Relaxed surfaces of BaTiP2 (P4/nmm)

Miller indices refer to the conventional cell with roughly a = 4.7 Å, c = 8.9 Å. A slab's termination, or an adsorbate's site, needn't be the most stable one. Unless it was free, the lattice is the bulk crystal's, which may come from another functional.

A (001) slab (4 Ba, 8 P and 4 Ti atoms), relaxed in r2SCAN:
16
Lattice="4.7322 0 0 0 4.7322 0 0 0 30.9979" pbc="T T F"
P 1.183 1.183 7.893
Ba 3.549 3.549 8.076
Ti 1.183 1.183 10.158
P 3.549 1.183 10.919
P 1.183 3.549 10.919
Ti 3.549 3.549 11.679
Ba 1.183 1.183 13.801
P 3.549 3.549 13.946
P 1.183 1.183 17.052
Ba 3.549 3.549 17.197
Ti 1.183 1.183 19.318
P 3.549 1.183 20.079
P 1.183 3.549 20.079
Ti 3.549 3.549 20.839
Ba 1.183 1.183 22.922
P 3.549 3.549 23.105
